Relaxed structures: Im-3m Na(100) on Fm-3m Al(100)

4 cells of Na(100) on 9 of Al(100), with [010] along [011]; the film is strained by +0.9% and +0.9% in the plane and −0.6% along its normal. The learned potential PET-MAD placed the film on the substrate, for up to three pairs of terminations. DFT then relaxed up to 6 Å on each side of the interface, with the rest of the substrate held and the rest of the film rigid, and the same atoms of each slab alone.

The interface (Al54Na24), relaxed in r2SCAN+rVV10:
78
Lattice="8.4381 0 0 0 8.4381 0 0 0 35.84" pbc="T T F"
Al 1.404 1.403 6.655
Al 4.217 1.403 6.655
Al 7.029 1.403 6.655
Al 1.404 4.216 6.655
Al 4.217 4.216 6.655
Al 7.029 4.216 6.655
Al 1.404 7.028 6.655
Al 4.217 7.028 6.655
Al 7.029 7.028 6.655
Al 2.81 2.811 8.684
Al 5.623 2.811 8.684
Al 8.435 2.811 8.684
Al 2.81 5.624 8.684
Al 5.623 5.624 8.684
Al 8.435 5.624 8.684
Al 2.81 8.436 8.684
Al 5.623 8.436 8.684
Al 8.435 8.436 8.684
Al 1.406 1.406 10.698
Al 4.219 1.406 10.698
Al 7.031 1.406 10.698
Al 1.406 4.219 10.698
Al 4.219 4.219 10.698
Al 7.031 4.219 10.698
Al 1.406 7.032 10.698
Al 4.219 7.032 10.698
Al 7.031 7.032 10.698
Al 2.82 0.008 12.729
Al 5.626 0.004 12.73
Al 8.432 0.008 12.729
Al 2.817 2.814 12.729
Al 5.626 2.814 12.734
Al 8.436 2.814 12.729
Al 2.82 5.62 12.729
Al 5.626 5.624 12.73
Al 8.432 5.62 12.729
Al 1.408 1.414 14.636
Al 1.407 4.214 14.635
Al 1.407 7.034 14.606
Al 4.227 7.034 14.637
Al 7.026 7.034 14.637
Al 4.231 1.418 14.659
Al 7.023 1.418 14.659
Al 4.231 4.211 14.658
Al 7.023 4.211 14.658
Al 0.023 5.649 16.533
Al 2.792 5.649 16.533
Al 0.023 8.419 16.535
Al 2.793 8.419 16.535
Al 5.627 0.001 16.608
Al 0.004 2.815 16.599
Al 2.812 2.816 16.598
Al 5.627 5.63 16.604
Al 5.627 2.816 16.714
Na 3.926 1.142 19.126
Na 7.33 1.14 19.126
Na 3.928 4.505 19.123
Na 7.327 4.504 19.124
Na 1.41 7.04 19.312
Na 5.628 7.045 20.768
Na 1.409 2.835 20.873
Na 5.627 2.835 21.73
Na 3.338 0.521 23.054
Na 7.915 0.524 23.056
Na 3.337 5.149 23.056
Na 7.917 5.15 23.058
Na 1.407 2.837 25.495
Na 5.626 2.837 25.495
Na 1.407 7.056 25.495
Na 5.626 7.056 25.495
Na 3.505 0.713 27.563
Na 7.724 0.713 27.563
Na 3.505 4.932 27.563
Na 7.724 4.932 27.563
Na 1.395 2.826 29.639
Na 5.614 2.826 29.639
Na 1.395 7.045 29.639
Na 5.614 7.045 29.639

The strained slab of Im-3m Na(100) alone (Na24), relaxed in r2SCAN+rVV10:
24
Lattice="8.4381 0 0 0 8.4381 0 0 0 24" pbc="T T F"
Na 3.511 0.73 6.579
Na 7.728 0.731 6.582
Na 7.726 4.949 6.58
Na 3.508 4.954 6.579
Na 1.401 2.841 8.704
Na 5.615 2.841 8.705
Na 1.397 7.059 8.706
Na 5.617 7.059 8.707
Na 3.506 0.729 10.856
Na 7.726 0.731 10.855
Na 3.506 4.95 10.857
Na 7.727 4.947 10.855
Na 1.399 2.841 13.042
Na 5.618 2.841 13.042
Na 1.399 7.06 13.042
Na 5.618 7.06 13.042
Na 3.497 0.717 15.11
Na 7.716 0.717 15.11
Na 3.497 4.936 15.11
Na 7.716 4.936 15.11
Na 1.387 2.83 17.186
Na 5.606 2.83 17.186
Na 1.387 7.049 17.186
Na 5.606 7.049 17.186
